Relaxed structures: SrSn0.75Ge0.25O3/Sr0.5Pb0.5Sn0.75Ge0.25O3 on SrTiO3(001)

Each layer is strained to the substrate's lattice, and an alloy is one ordered cell. In a superlattice, the layers' middles were held while the interfaces relaxed.

A superlattice of the two layers (Ge6O72Pb6Sn18Sr18), relaxed in r2SCAN:
120
Lattice="5.524 0 0 0 5.524 0 -0.1256 -0.0976 49.1864" pbc="T T T"
Sn 2.762 2.758 -0.001
Sn 5.52 5.519 0.005
O 3.795 1.035 0.052
Pb 0.057 2.768 2.107
O 2.625 2.793 2.147
O 0.059 5.448 2.077
Sr 2.75 5.515 2.142
O 4.205 1.564 4.014
O 1.598 1.232 4.13
Ge 2.739 2.742 4.114
O 3.876 4.253 4.098
Sn 5.498 5.505 4.115
O 1.272 3.923 4.208
O 2.855 2.682 6.08
Pb 5.424 2.719 6.102
Sr 2.725 5.497 6.088
O 5.4 0.042 6.153
O 1.678 4.447 8.147
O 1.015 1.67 8.212
Sn 2.716 2.727 8.23
O 4.417 3.784 8.248
Sn 5.478 5.489 8.23
O 3.754 1.007 8.313
O 0.036 5.406 10.307
Pb 0.011 2.735 10.355
O 2.568 2.774 10.379
Sr 2.706 5.479 10.373
O 4.15 1.52 12.235
Ge 2.693 2.709 12.345
O 3.84 4.212 12.326
Sn 5.455 5.471 12.345
O 1.546 1.207 12.363
O 1.236 3.898 12.454
O 2.818 2.645 14.31
Pb 5.375 2.684 14.335
Sr 2.68 5.463 14.317
O 5.349 0.012 14.383
O 0.972 1.635 16.44
O 1.633 4.412 16.379
O 3.709 0.973 16.537
Sn 2.672 2.692 16.458
O 4.372 3.751 16.474
Sn 5.433 5.455 16.457
O -0.013 5.377 18.533
Pb -0.035 2.704 18.585
O 2.536 2.734 18.606
Sr 2.664 5.447 18.596
O 4.118 1.496 20.483
O 1.516 1.165 20.588
Ge 2.651 2.679 20.571
O 3.793 4.188 20.553
Sn 5.416 5.442 20.569
O 1.183 3.853 20.663
O 2.762 2.635 22.535
Sr 2.643 5.433 22.543
Pb 5.338 2.665 22.573
O 5.338 5.475 22.606
O 1.599 4.386 24.635
O 3.675 0.947 24.723
O 0.928 1.617 24.703
Sn 2.635 2.665 24.681
O 4.347 3.714 24.72
Sn 5.398 5.43 24.676
O 5.429 5.408 26.74
O 2.611 2.685 26.817
Sr 5.399 2.663 26.812
Sr 2.631 5.421 26.799
O 4.136 1.513 28.745
O 1.486 1.161 28.767
Ge 2.633 2.665 28.764
O 1.129 3.811 28.787
O 3.783 4.167 28.761
Sn 5.398 5.425 28.763
O 2.648 2.658 30.711
Sr 5.392 2.661 30.73
Sr 2.635 5.426 30.728
O 5.388 5.433 30.786
O 3.676 0.948 32.846
O 0.918 1.625 32.843
Sn 2.636 2.665 32.845
O 4.353 3.705 32.847
O 1.595 4.382 32.845
Sn 5.398 5.427 32.845
O 5.4 5.429 34.906
O 2.634 2.664 34.981
Sr 5.398 2.665 34.964
Sr 2.635 5.427 34.964
O 1.49 1.159 36.933
O 4.142 1.519 36.93
Ge 2.636 2.665 36.931
O 1.13 3.811 36.931
O 3.782 4.17 36.928
Sn 5.398 5.427 36.931
O 2.638 2.666 38.88
Sr 5.397 2.665 38.897
Sr 2.636 5.426 38.897
O 5.396 5.425 38.955
O 3.68 0.949 41.024
O 0.92 1.624 41.013
Sn 2.636 2.666 41.015
O 4.354 3.706 41.018
O 1.598 4.383 41.007
Sn 5.4 5.426 41.016
Sr 5.405 2.667 43.132
O -0.11 5.413 43.077
Sr 2.637 5.426 43.134
O 2.618 2.675 43.151
O 1.489 1.159 45.102
O 4.143 1.518 45.069
Ge 2.639 2.662 45.099
O 1.135 3.813 45.125
O 3.784 4.167 45.097
Sn 5.398 5.427 45.101
O 2.665 2.636 47.049
O 5.361 -0.078 47.125
Sr 5.397 2.665 47.053
Sr 2.639 5.429 47.067
O 0.923 1.61 49.148
O 1.592 4.376 49.135
O 4.343 3.707 49.163
